Relaxed point defects in MgAgGaTe3 (I-42d)

Each is one defect in a periodic cell, named by the atoms that it adds and removes. Nearby atoms may have rearranged, and its site needn't be the most stable one. Unless it was free, the lattice is the bulk crystal's, which may come from another functional.

Te in place of one Mg atom (Ag16Ga16Mg15Te49, charge +1, atomic moments summing to 0.6 μB), loosely relaxed in r2SCAN:
96
Lattice="-12.8055 0 0 -6.4028 -12.8055 0 3.2014 3.2014 18.5431" pbc="T T T"
Mg -12.805 -12.803 0.002
Te -18.833 -12.341 0.396
Te -14.538 -11.34 1.592
Te -11.144 -7.909 1.623
Te -4.739 -7.91 1.6
Te -14.524 -4.94 1.578
Te -8.098 -4.917 1.61
Te -4.727 -1.527 1.593
Te -11.047 -1.708 1.819
Te -8.305 -11.117 1.85
Ag -12.847 -9.635 3.03
Ag -6.408 -3.222 3.044
Ag -12.934 -3.329 3.147
Ag -6.363 -9.541 3.151
Ga -9.612 -6.414 3.177
Ga -3.217 -6.418 3.176
Ga -3.311 -0.082 3.263
Ga -9.549 -0.017 3.261
Te -14.471 -8.009 4.62
Te -4.747 -4.812 4.627
Te -17.537 -11.227 4.655
Te -11.198 -11.206 4.661
Te -8.079 -7.966 4.681
Te -11.137 -4.823 4.652
Te -8.013 -1.621 4.678
Te -1.682 -1.604 4.671
Ga -15.996 -9.603 6.093
Ga -9.617 -9.608 6.092
Ga -9.595 -3.212 6.101
Ga -3.213 -3.232 6.106
Ag -12.824 -6.42 6.22
Ag -6.382 -6.385 6.248
Ag 0 -0.003 6.243
Ag -6.398 -0.004 6.284
Te -8.095 -11.1 7.645
Te -11.143 -8.121 7.648
Te -4.718 -8.119 7.65
Te -11.122 -1.717 7.649
Te -14.497 -11.098 7.667
Te -14.489 -4.711 7.656
Te -8.089 -4.703 7.663
Te -4.714 -1.727 7.669
Mg -12.803 -9.616 9.28
Mg -6.413 -9.604 9.258
Mg -9.627 -6.407 9.257
Mg -3.21 -6.41 9.27
Mg -12.815 -3.199 9.263
Mg -6.413 -3.203 9.275
Mg -9.614 -0.005 9.272
Mg -3.204 0 9.268
Te -14.307 -7.929 10.879
Te -7.917 -7.925 10.86
Te -11.313 -4.872 10.876
Te -4.912 -4.883 10.877
Te -7.904 -1.523 10.882
Te -1.496 -1.512 10.877
Te -4.898 1.517 10.893
Te 1.483 1.52 10.875
Ag -16.024 -9.603 12.302
Ag -9.579 -9.622 12.321
Ag -9.612 -3.198 12.319
Ag -3.216 -3.184 12.295
Ga -12.816 -6.394 12.414
Ga -6.435 -6.393 12.41
Ga -6.396 -0.014 12.436
Ga 0.003 -0.002 12.439
Te -11.192 -7.922 13.863
Te -4.844 -7.944 13.861
Te -8.001 -4.855 13.896
Te -1.591 -4.828 13.865
Te -11.214 -1.538 13.903
Te -4.802 -1.543 13.906
Te -8.019 1.516 13.861
Te -1.581 1.534 13.917
Ga -3.264 -6.349 15.227
Ga -9.601 -6.398 15.335
Ga -9.606 -0.001 15.345
Ga -3.187 -0.021 15.349
Ag -12.703 -9.72 15.352
Ag -6.379 -9.632 15.501
Ag -12.796 -3.207 15.488
Ag -6.393 -3.214 15.489
Te -14.336 -7.825 16.628
Te -8.125 -7.946 16.893
Te -11.076 -4.878 16.91
Te -4.672 -4.891 16.915
Te -8.121 -1.537 16.902
Te -1.679 -1.513 16.919
Te -4.671 1.503 16.926
Te 1.779 1.579 16.909
Mg -12.796 -6.374 18.517
Mg -6.473 -6.357 18.458
Mg -9.596 -3.206 18.538
Mg -3.191 -3.179 18.531
Mg -6.38 -0.058 18.467
Mg 0.051 0.034 18.495

Ag in place of one Te atom (Ag17Ga16Mg16Te47, charge +1), relaxed in r2SCAN:
96
Lattice="-12.8055 0 0 -6.4028 -12.8055 0 3.2014 3.2014 18.5431" pbc="T T T"
Mg -6.39 -6.434 0.02
Mg -9.596 -3.169 0.025
Mg -6.446 0.003 0.018
Te -8.097 -11.358 1.594
Te -11.119 -7.921 1.608
Te -14.494 -4.938 1.613
Te -8.094 -4.923 1.616
Te -4.714 -1.486 1.589
Te -14.532 -11.313 1.664
Te -4.699 -7.949 1.65
Te -11.118 -1.459 1.671
Ag -6.805 -9.28 2.747
Ag -12.812 -9.613 3.036
Ag -6.303 -3.281 2.976
Ag -12.799 -3.219 2.996
Ga -9.643 -6.395 3.166
Ga -3.191 -6.418 3.201
Ga -3.236 0.006 3.185
Ga -9.665 0.069 3.286
Te -11.172 -11.219 4.644
Te -14.458 -8.032 4.644
Te -11.175 -4.807 4.629
Te -8.017 -1.684 4.564
Te -1.676 -1.626 4.576
Te -8.117 -7.934 4.699
Te -4.727 -4.825 4.662
Ag -10.152 0.653 5.717
Ga -16.027 -9.658 6.014
Ga -9.535 -3.272 6.026
Ga -9.639 -9.612 6.078
Ga -3.195 -3.197 6.09
Ag -12.803 -6.417 6.247
Ag -6.47 -0.041 6.208
Ag -6.38 -6.398 6.281
Ag -0.164 -0.131 6.318
Te -8.043 -11.049 7.629
Te -4.685 -8.136 7.623
Te -14.45 -4.658 7.647
Te -4.699 -1.688 7.644
Te -10.995 -1.603 7.557
Te -14.446 -11.089 7.708
Te -11.122 -8.118 7.67
Te -8.076 -4.694 7.687
Mg -3.165 -6.396 9.245
Mg -12.787 -3.105 9.234
Mg -6.369 -9.566 9.285
Mg -9.601 -6.408 9.293
Mg -6.364 -3.184 9.276
Mg -3.169 0.021 9.254
Mg -12.756 -9.564 9.353
Mg -9.527 0.03 9.382
Te -11.324 -4.843 10.838
Te -14.314 -7.91 10.904
Te -7.894 -7.926 10.899
Te -4.895 -4.906 10.866
Te -7.87 -1.555 10.929
Te -1.492 -1.504 10.887
Te -4.885 1.5 10.895
Te 1.489 1.523 10.894
Ag -16.016 -9.608 12.343
Ag -9.597 -9.618 12.34
Ag -9.624 -3.222 12.336
Ag -3.212 -3.205 12.305
Ga -12.814 -6.359 12.439
Ga -6.399 -6.397 12.458
Ga -6.385 -0.009 12.474
Ga -0.002 0.007 12.471
Te -11.207 -7.913 13.873
Te -4.809 -7.939 13.917
Te -7.995 -4.856 13.915
Te -1.606 -4.842 13.907
Te -4.791 -1.551 13.917
Te -11.205 -1.539 13.912
Te -7.991 1.538 13.906
Te -1.594 1.537 13.934
Ga -9.603 -6.404 15.351
Ga -3.197 -6.401 15.354
Ga -9.593 -0.004 15.359
Ga -3.201 -0.008 15.374
Ag -12.789 -9.583 15.468
Ag -6.397 -9.597 15.518
Ag -12.803 -3.2 15.5
Ag -6.403 -3.193 15.51
Te -14.508 -7.923 16.914
Te -8.142 -7.935 16.934
Te -11.096 -4.889 16.922
Te -4.691 -4.89 16.929
Te -8.097 -1.499 16.949
Te -1.712 -1.533 16.942
Te -4.707 1.526 16.921
Te 1.721 1.511 16.929
Mg -12.791 -6.426 18.524
Mg -6.405 -6.422 18.515
Mg -9.592 -3.214 18.531
Mg 0.011 -0.013 18.531
Mg -9.569 3.181 18.527

Ag in place of one Te atom (Ag17Ga16Mg16Te47, charge -1), relaxed in r2SCAN:
96
Lattice="-12.8055 0 0 -6.4028 -12.8055 0 3.2014 3.2014 18.5431" pbc="T T T"
Mg -12.782 -6.448 0.023
Mg -12.879 -12.757 0.086
Mg -15.936 -9.706 0.064
Mg -9.557 -9.645 0.051
Mg -6.33 -6.495 0.056
Te -11.119 -1.739 1.395
Te -14.511 -4.951 1.577
Te -8.042 -4.972 1.601
Te -4.71 -1.484 1.59
Te -14.614 -11.433 1.741
Te -7.997 -11.371 1.661
Te -11.118 -7.955 1.66
Te -4.651 -7.986 1.693
Ag -6.517 -9.491 3.029
Ag -12.788 -3.268 2.981
Ag -6.381 -3.217 3.033
Ag -12.936 -9.619 3.058
Ga -9.602 -6.404 3.187
Ga -3.125 -6.429 3.241
Ga -3.215 -0.005 3.192
Ga -10.065 -0.141 3.276
Te -8.082 -1.61 4.533
Ag -17.571 -11.194 4.623
Te -11.158 -11.208 4.634
Te -11.119 -4.794 4.644
Te -4.721 -4.807 4.626
Te -1.651 -1.647 4.568
Te -14.477 -7.98 4.734
Te -8.058 -7.947 4.713
Ga -16.431 -9.483 5.992
Ga -9.515 -3.177 6.028
Ga -9.617 -9.605 6.079
Ga -3.193 -3.205 6.084
Ag -12.774 -6.388 6.239
Ag -0.075 -0.102 6.226
Ag -6.531 0.012 6.217
Ag -6.368 -6.342 6.298
Te -14.589 -10.976 7.549
Te -7.99 -11.047 7.599
Te -4.715 -1.657 7.609
Te -11.038 -1.625 7.581
Te -11.112 -8.126 7.681
Te -8.097 -4.657 7.693
Te -14.438 -4.635 7.672
Te -4.695 -7.881 7.867
Mg -12.873 -9.641 9.212
Mg -12.726 -3.106 9.216
Mg -3.158 0.042 9.212
Mg -9.516 0.095 9.212
Mg -6.365 -9.507 9.281
Mg -9.597 -6.399 9.275
Mg -6.379 -3.153 9.256
Mg -3.133 -6.25 9.403
Te -4.903 1.53 10.845
Te -14.272 -7.916 10.909
Te -7.926 -7.922 10.926
Te -11.312 -4.859 10.864
Te -7.901 -1.497 10.879
Te -1.48 -1.499 10.855
Te 1.505 1.533 10.856
Te -4.929 -4.792 10.962
Ag -16.003 -9.609 12.319
Ag -9.633 -9.625 12.346
Ag -9.594 -3.206 12.314
Ag -3.143 -3.162 12.358
Ga -6.378 0.005 12.431
Ga 0.017 0.017 12.418
Ga -12.776 -6.398 12.453
Ga -6.41 -6.394 12.458
Te -11.193 -7.931 13.933
Te -4.796 -7.934 13.902
Te -8.009 -4.876 13.92
Te -1.573 -4.869 13.922
Te -11.216 -1.546 13.882
Te -4.782 -1.52 13.915
Te -7.989 1.527 13.904
Te -1.585 1.531 13.898
Ga -9.606 -0.023 15.338
Ga -9.589 -6.409 15.405
Ga -3.181 -6.418 15.37
Ga -3.178 0.006 15.372
Ag -12.798 -9.616 15.504
Ag -6.415 -9.578 15.48
Ag -12.782 -3.202 15.514
Ag -6.346 -3.248 15.463
Te -14.509 -7.941 16.944
Te -4.673 -4.908 16.95
Te -8.132 -1.613 16.851
Te -1.712 -1.547 16.945
Te -4.663 1.519 16.929
Te 1.681 1.499 16.874
Te -8.107 -7.939 16.977
Te -11.108 -4.912 16.958
Mg -6.338 -0.155 18.409
Mg 0.003 -0.007 18.533
Mg -9.574 3.098 18.518

Ag in place of one Mg atom (Ag17Ga16Mg15Te48, charge -1), relaxed in r2SCAN:
96
Lattice="-12.8055 0 0 -6.4028 -12.8055 0 3.2014 3.2014 18.5431" pbc="T T T"
Mg -9.605 -9.624 0
Mg -12.824 -6.384 0.019
Ag -3.225 -3.213 -0.001
Mg -6.396 -0.016 0.022
Te -14.496 -11.298 1.609
Te -8.085 -11.32 1.617
Te -11.119 -7.901 1.607
Te -4.727 -7.888 1.612
Te -14.489 -4.897 1.613
Te -8.08 -4.902 1.618
Te -11.131 -1.495 1.615
Te -4.733 -1.503 1.615
Ag -6.401 -9.604 3.042
Ag -12.813 -3.224 3.048
Ag -12.802 -9.603 3.053
Ga -3.166 -6.385 3.147
Ag -6.393 -3.184 3.057
Ga -3.244 -0.02 3.147
Ga -9.598 -6.403 3.169
Ga -9.607 0.003 3.168
Te -17.546 -11.207 4.635
Te -11.14 -11.198 4.64
Te -14.467 -8.003 4.637
Te -8.062 -7.998 4.635
Te -11.137 -4.808 4.636
Te -4.729 -4.809 4.628
Te -8.071 -1.592 4.637
Te -1.67 -1.59 4.622
Ga -15.996 -9.609 6.081
Ga -9.601 -9.603 6.083
Ga -9.601 -3.203 6.083
Ga -3.193 -3.203 6.068
Ag -12.801 -6.407 6.224
Ag -6.391 -6.399 6.219
Ag -6.397 0.001 6.219
Ag -0.008 -0.007 6.215
Te -4.712 -1.712 7.649
Te -14.489 -11.106 7.659
Te -8.081 -11.094 7.655
Te -11.115 -8.111 7.662
Te -4.717 -8.118 7.653
Te -14.485 -4.694 7.653
Te -8.082 -4.695 7.656
Te -11.126 -1.713 7.654
Mg -12.804 -9.606 9.267
Mg -6.403 -9.601 9.274
Mg -9.602 -6.398 9.276
Mg -3.202 -6.402 9.263
Mg -12.809 -3.201 9.275
Mg -6.4 -3.194 9.265
Mg -9.614 -0.001 9.272
Mg -3.199 -0.001 9.267
Te -14.301 -7.922 10.878
Te -7.898 -7.921 10.892
Te -11.313 -4.883 10.892
Te -4.911 -4.883 10.878
Te -7.9 -1.517 10.878
Te -1.495 -1.517 10.888
Te -4.907 1.519 10.88
Te 1.489 1.52 10.889
Ag -16.008 -9.605 12.323
Ag -9.602 -9.615 12.332
Ag -9.607 -3.195 12.329
Ag -3.208 -3.203 12.322
Ga -12.813 -6.405 12.457
Ga -6.405 -6.395 12.458
Ga -6.407 0.004 12.455
Ga -0.006 0.004 12.468
Te -11.207 -7.94 13.907
Te -4.805 -7.936 13.903
Te -8.004 -4.86 13.914
Te -1.603 -4.866 13.904
Te -11.196 -1.523 13.91
Te -4.812 -1.539 13.897
Te -7.995 1.547 13.904
Te -1.606 1.531 13.921
Ga -9.605 -6.405 15.37
Ga -3.201 -6.406 15.364
Ga -9.621 0.045 15.389
Ga -3.185 -0.046 15.384
Ag -12.794 -9.612 15.502
Ag -6.376 -9.615 15.499
Ag -12.813 -3.188 15.479
Ag -6.399 -3.195 15.5
Te -14.509 -7.922 16.926
Te -8.114 -7.935 16.921
Te -11.098 -4.876 16.919
Te -4.703 -4.895 16.929
Te -8.119 -1.518 16.924
Te -1.702 -1.535 16.916
Te -4.686 1.509 16.928
Te 1.693 1.511 16.933
Mg -12.815 -6.384 18.539
Mg -3.196 -3.184 18.518
Mg -6.407 -0.001 18.537
Mg 3.181 3.182 18.517

Ag in place of one Ga atom (Ag17Ga15Mg16Te48, charge -2), relaxed in r2SCAN:
96
Lattice="-12.8055 0 0 -6.4028 -12.8055 0 3.2014 3.2014 18.5431" pbc="T T T"
Mg -9.594 -9.583 -0.001
Mg -9.609 -3.2 0.06
Te -14.499 -11.32 1.627
Te -8.071 -11.307 1.603
Te -11.121 -7.89 1.618
Te -4.729 -7.898 1.596
Te -14.492 -4.896 1.59
Te -8.063 -4.922 1.629
Te -11.16 -1.481 1.628
Te -4.708 -1.488 1.594
Ag -12.797 -9.612 3.039
Ag -6.394 -3.178 3.037
Ag -6.396 -9.604 3.054
Ga -3.197 -6.399 3.147
Ag -12.822 -3.212 3.062
Ga -9.597 -6.404 3.183
Ga -9.628 0.001 3.187
Ga -3.19 0.001 3.165
Te -11.12 -11.197 4.618
Te -14.468 -8 4.601
Te -8.068 -8.006 4.636
Te -11.133 -4.803 4.632
Te -4.731 -4.798 4.599
Te -8.087 -1.607 4.623
Te -1.662 -1.592 4.641
Te -17.548 -11.199 4.651
Ga -15.996 -9.585 6.086
Ga -9.587 -9.615 6.114
Ga -9.62 -3.193 6.116
Ga -3.201 -3.215 6.085
Ag -12.786 -6.432 6.193
Ag -6.413 -6.37 6.189
Ag -6.398 -0.002 6.162
Ag 0 0.001 6.251
Te -14.436 -11.073 7.598
Te -4.717 -8.065 7.608
Te -14.487 -4.737 7.608
Te -4.768 -1.738 7.601
Te -8.089 -11.099 7.677
Te -11.115 -8.109 7.659
Te -8.093 -4.704 7.658
Te -11.118 -1.707 7.674
Mg -12.81 -9.592 9.292
Mg -6.322 -9.618 9.272
Mg -9.607 -6.403 9.308
Mg -3.201 -6.4 9.28
Mg -12.885 -3.184 9.271
Mg -6.402 -3.214 9.291
Mg -3.22 -0.074 9.262
Mg -9.591 0.077 9.261
Te -1.578 -1.566 10.793
Te 1.575 1.566 10.799
Te -7.911 -7.969 10.877
Te -14.269 -7.874 10.897
Te -4.941 -4.93 10.897
Te -11.297 -4.832 10.877
Te -7.89 -1.507 10.859
Te -4.918 1.51 10.862
Ag -15.982 -9.612 12.264
Ag -3.229 -3.191 12.262
Ag -9.659 -9.607 12.358
Ag -9.545 -3.2 12.361
Ga -6.411 -6.479 12.461
Ga -12.795 -6.325 12.46
Ga -6.407 0.004 12.454
Ag -0.006 0 12.472
Te -4.788 -7.995 13.919
Te -11.233 -7.902 13.91
Te -7.97 -4.901 13.913
Te -1.615 -4.81 13.916
Te -4.798 -1.515 13.909
Te -8.007 1.523 13.913
Te -11.12 -1.614 13.954
Te -1.686 1.616 13.961
Ga -3.201 -6.402 15.321
Ga -9.584 -0.109 15.339
Ga -3.222 0.112 15.344
Ga -9.602 -6.403 15.362
Ag -12.807 -9.616 15.478
Ag -6.442 -9.624 15.52
Ag -12.762 -3.181 15.518
Ag -6.389 -3.188 15.48
Te -14.52 -7.922 16.913
Te -4.685 -4.886 16.919
Te -1.733 -1.487 16.898
Te 1.733 1.488 16.898
Te -8.11 -7.893 16.963
Te -11.097 -4.912 16.961
Te -8.052 -1.525 16.985
Te -4.754 1.528 16.992
Mg -9.614 -9.6 18.529
Mg -12.815 -6.425 18.538
Mg -9.598 -3.198 18.524
Mg -3.186 -3.181 18.501
Mg -0.003 0.004 18.48
Mg 3.182 3.186 18.497

Ag in place of one Ga atom (Ag17Ga15Mg16Te48, charge -1, atomic moments summing to 0.7 μB), relaxed in r2SCAN:
96
Lattice="-12.8055 0 0 -6.4028 -12.8055 0 3.2014 3.2014 18.5431" pbc="T T T"
Mg -9.604 -3.199 0.066
Te -14.497 -11.313 1.625
Te -8.071 -11.31 1.602
Te -11.115 -7.901 1.612
Te -4.724 -7.897 1.597
Te -14.49 -4.903 1.592
Te -8.062 -4.922 1.63
Te -11.155 -1.482 1.626
Te -4.709 -1.489 1.599
Ag -12.798 -9.608 3.044
Ag -6.395 -9.603 3.049
Ag -6.394 -3.18 3.042
Ag -12.821 -3.211 3.059
Ga -9.595 -6.409 3.183
Ga -3.197 -6.399 3.155
Ga -9.627 0.005 3.187
Ga -3.19 0.002 3.169
Te -17.55 -11.198 4.647
Te -11.122 -11.198 4.621
Te -14.467 -7.997 4.611
Te -8.062 -8.007 4.635
Te -11.137 -4.805 4.628
Te -4.731 -4.797 4.61
Te -8.085 -1.603 4.624
Te -1.659 -1.591 4.639
Ga -15.999 -9.59 6.085
Ga -9.588 -9.612 6.105
Ga -9.617 -3.196 6.104
Ga -3.196 -3.21 6.083
Ag -12.79 -6.424 6.198
Ag -6.409 -6.377 6.194
Ag -6.397 -0.002 6.166
Ag 0.001 0.001 6.245
Te -14.439 -11.074 7.601
Te -4.72 -8.078 7.62
Te -14.475 -4.713 7.627
Te -4.763 -1.736 7.608
Te -8.087 -11.097 7.669
Te -11.115 -8.107 7.655
Te -8.092 -4.703 7.655
Te -11.114 -1.702 7.669
Mg -3.242 -0.038 9.238
Mg -9.573 0.059 9.244
Mg -12.812 -9.587 9.276
Mg -6.339 -9.624 9.272
Mg -9.608 -6.4 9.298
Mg -3.199 -6.398 9.262
Mg -12.863 -3.158 9.282
Mg -6.405 -3.212 9.281
Te -1.599 -1.522 10.813
Te 1.58 1.542 10.803
Te -7.909 -7.962 10.884
Te -14.283 -7.884 10.886
Te -4.929 -4.918 10.887
Te -11.306 -4.834 10.884
Te -7.891 -1.51 10.866
Te -4.925 1.52 10.867
Ag -15.981 -9.612 12.274
Ag -3.233 -3.192 12.275
Ag -9.663 -9.605 12.358
Ag -9.554 -3.197 12.356
Ga -6.406 -6.463 12.455
Ga -12.806 -6.338 12.453
Ga -6.408 0.005 12.452
Ag 0.003 0 12.477
Te -4.788 -7.986 13.913
Te -11.237 -7.907 13.907
Te -7.971 -4.891 13.909
Te -1.614 -4.818 13.915
Te -4.801 -1.516 13.909
Te -8.01 1.521 13.911
Te -11.112 -1.593 13.966
Te -1.711 1.581 13.953
Ga -3.198 -6.402 15.34
Ga -9.601 -6.401 15.352
Ga -9.562 -0.094 15.366
Ga -3.245 0.08 15.377
Ag -12.81 -9.617 15.478
Ag -6.433 -9.641 15.494
Ag -12.768 -3.183 15.509
Ag -6.389 -3.191 15.483
Te -14.515 -7.926 16.914
Te -8.114 -7.925 16.926
Te -11.088 -4.904 16.945
Te -4.688 -4.886 16.919
Te -1.726 -1.496 16.9
Te 1.726 1.486 16.895
Te -8.045 -1.528 16.986
Te -4.756 1.534 16.988
Mg -9.615 -9.602 18.541
Mg -12.811 -6.418 18.537
Mg -6.394 -6.4 18.533
Mg -9.593 -3.201 18.533
Mg -3.189 -3.186 18.512
Mg -0.003 0.002 18.499
Mg 3.185 3.185 18.505

Mg in place of one Te atom (Ag16Ga16Mg17Te47, charge +2), relaxed in r2SCAN:
96
Lattice="-12.8055 0 0 -6.4028 -12.8055 0 3.2014 3.2014 18.5431" pbc="T T T"
Mg -9.656 -9.652 0.004
Mg -6.313 -0.068 0.019
Mg -0.043 -0.078 0.013
Te -14.432 -11.301 1.547
Te -8.097 -11.335 1.617
Te -11.135 -7.915 1.607
Te -14.558 -5.015 1.586
Te -8.058 -4.847 1.62
Te -4.667 -1.554 1.62
Te -11.169 -1.543 1.625
Ga -3.683 -6.55 2.63
Ga -9.566 -0.03 3.045
Ag -12.855 -9.552 3.098
Ga -9.633 -6.36 3.09
Ag -12.886 -3.297 3.06
Ag -6.387 -3.165 3.106
Ga -3.203 -0.037 3.193
Ag -6.663 -9.88 3.441
Te -17.399 -11.165 4.633
Te -11.135 -11.19 4.598
Te -14.579 -7.981 4.61
Mg -4.87 -7.925 4.592
Te -11.134 -4.819 4.615
Te -4.67 -4.735 4.612
Te -1.657 -1.61 4.632
Te -8.067 -1.545 4.612
Te -8.066 -7.908 4.674
Ga -9.609 -3.166 6.049
Ga -9.614 -9.651 6.125
Ga -3.199 -3.168 6.144
Ag 0.017 0.049 6.121
Ga -15.741 -9.686 6.206
Ag -12.842 -6.433 6.163
Ag -6.395 -6.192 6.203
Ag -6.335 -0.015 6.187
Te -8.058 -11.119 7.632
Te -4.696 -8.156 7.588
Te -11.124 -8.098 7.612
Te -14.45 -4.685 7.632
Te -11.143 -1.672 7.593
Te -8.113 -4.622 7.68
Te -4.694 -1.665 7.693
Te -14.379 -11.205 7.765
Mg -9.619 -6.39 9.248
Mg -3.176 -6.368 9.219
Mg -12.743 -9.577 9.312
Mg -6.427 -9.605 9.266
Mg -12.795 -3.174 9.256
Mg -6.39 -3.151 9.282
Mg -9.644 -0.048 9.305
Mg -3.183 0.023 9.312
Te -4.887 -4.877 10.829
Te -14.315 -7.916 10.856
Te -7.913 -7.907 10.85
Te -11.31 -4.872 10.868
Te -7.889 -1.499 10.908
Te -1.471 -1.505 10.891
Te -4.882 1.537 10.922
Te 1.502 1.545 10.873
Ag -15.97 -9.625 12.319
Ag -9.602 -9.564 12.332
Ag -9.62 -3.19 12.296
Ag -3.224 -3.178 12.284
Ga -12.821 -6.388 12.405
Ga -6.381 -6.395 12.377
Ga 0.011 0.028 12.443
Ga -6.406 0.03 12.464
Te -4.82 -7.953 13.835
Te -7.933 -4.815 13.83
Te -11.211 -7.899 13.914
Te -1.603 -4.837 13.855
Te -11.178 -1.502 13.885
Te -4.793 -1.522 13.896
Te -7.957 1.586 13.943
Te -1.573 1.589 13.888
Ga -3.212 -6.4 15.215
Ga -9.522 -6.329 15.253
Ga -9.581 0.026 15.346
Ga -3.183 0.045 15.29
Ag -12.788 -3.192 15.405
Ag -6.387 -9.562 15.486
Ag -6.37 -3.18 15.501
Ag -12.798 -9.512 15.599
Te -11.071 -4.872 16.826
Te -14.69 -7.932 16.91
Te -8.145 -7.918 16.887
Te -4.748 -5 16.873
Te -8.118 -1.529 16.917
Te -1.679 -1.504 16.855
Te -4.675 1.535 16.921
Te 1.682 1.508 16.894
Mg -12.194 -7.23 17.646
Mg -3.596 -2.929 18.127
Mg -9.618 -3.221 18.523
Mg -6.43 0.027 18.505
Mg 0.049 -0.041 18.522

Mg in place of one Te atom (Ag16Ga16Mg17Te47, charge +4), relaxed in r2SCAN:
96
Lattice="-12.8055 0 0 -6.4028 -12.8055 0 3.2014 3.2014 18.5431" pbc="T T T"
Te -14.459 -11.288 1.508
Te -14.401 -4.86 1.501
Te -8.093 -11.341 1.633
Te -11.091 -7.911 1.597
Te -8.042 -4.84 1.575
Te -11.157 -1.486 1.589
Te -4.694 -1.52 1.632
Ag -12.715 -9.673 2.939
Ag -6.401 -3.148 3.043
Ga -9.522 -0.049 3.016
Ga -9.615 -6.317 3.05
Ag -12.791 -3.174 3.073
Ga -3.208 -0.02 3.193
Ag -6.67 -9.902 3.467
Ga -15.375 -5.825 3.633
Te -14.713 -8.206 4.428
Te -17.424 -11.216 4.648
Te -11.144 -11.204 4.622
Te -8.07 -7.903 4.64
Te -11.135 -4.821 4.596
Te -8.072 -1.581 4.612
Te -1.676 -1.615 4.644
Te -4.703 -4.773 4.654
Mg -4.946 -8.032 4.783
Ag -13.038 -6.465 5.915
Ga -9.653 -9.623 6.127
Ga -9.639 -3.167 6.066
Ga -3.173 -3.093 6.244
Ag -6.377 -0.025 6.176
Ag -0.012 0.029 6.18
Ag -6.461 -6.278 6.298
Ga -15.937 -9.803 6.391
Te -11.235 -8.03 7.487
Te -8.093 -11.087 7.624
Te -14.443 -4.727 7.594
Te -11.149 -1.672 7.607
Te -4.723 -8.13 7.702
Te -8.119 -4.612 7.674
Te -4.744 -1.653 7.708
Te -14.353 -11.209 7.797
Mg -9.675 -6.398 9.197
Mg -6.501 -9.634 9.346
Mg -12.701 -9.538 9.318
Mg -3.128 -6.34 9.323
Mg -12.784 -3.195 9.263
Mg -6.403 -3.171 9.324
Mg -9.641 -0.069 9.34
Mg -3.178 0.029 9.322
Te -7.972 -7.874 10.835
Te -14.293 -7.937 10.881
Te -11.308 -4.888 10.86
Te -4.9 -4.885 10.851
Te -7.89 -1.51 10.92
Te -1.474 -1.522 10.865
Te -4.887 1.529 10.907
Te 1.496 1.53 10.864
Ag -15.977 -9.649 12.309
Ag -9.617 -9.566 12.319
Ag -9.615 -3.217 12.293
Ag -3.216 -3.179 12.28
Ga -12.802 -6.395 12.423
Ga -6.42 -6.399 12.385
Ga 0.012 0.005 12.429
Ga -6.411 0.027 12.466
Te -4.846 -7.983 13.793
Te -7.933 -4.803 13.844
Te -1.605 -4.848 13.843
Te -1.565 1.59 13.848
Te -11.203 -7.909 13.925
Te -11.186 -1.532 13.861
Te -4.791 -1.525 13.887
Te -7.964 1.579 13.933
Ga -3.226 -6.431 15.153
Ga -9.518 -6.333 15.249
Ga -3.17 0.057 15.245
Ga -9.591 0.002 15.302
Ag -12.787 -3.209 15.391
Ag -6.379 -9.59 15.472
Ag -6.323 -3.199 15.528
Ag -12.797 -9.536 15.587
Te -11.078 -4.878 16.827
Te -1.698 -1.519 16.814
Te -14.717 -7.961 16.855
Te -8.137 -7.937 16.867
Te -4.748 -5.074 16.853
Te -8.102 -1.525 16.89
Te -4.67 1.519 16.897
Te 1.673 1.466 16.886
Mg -12.238 -7.233 17.584
Mg -3.791 -2.827 17.899
Mg -6.454 -6.488 18.524
Mg -9.536 -3.282 18.46
Mg -6.44 0.048 18.482
Mg -0.074 0.018 18.473
Mg -3.132 3.14 18.518
Mg 3.123 3.131 18.514
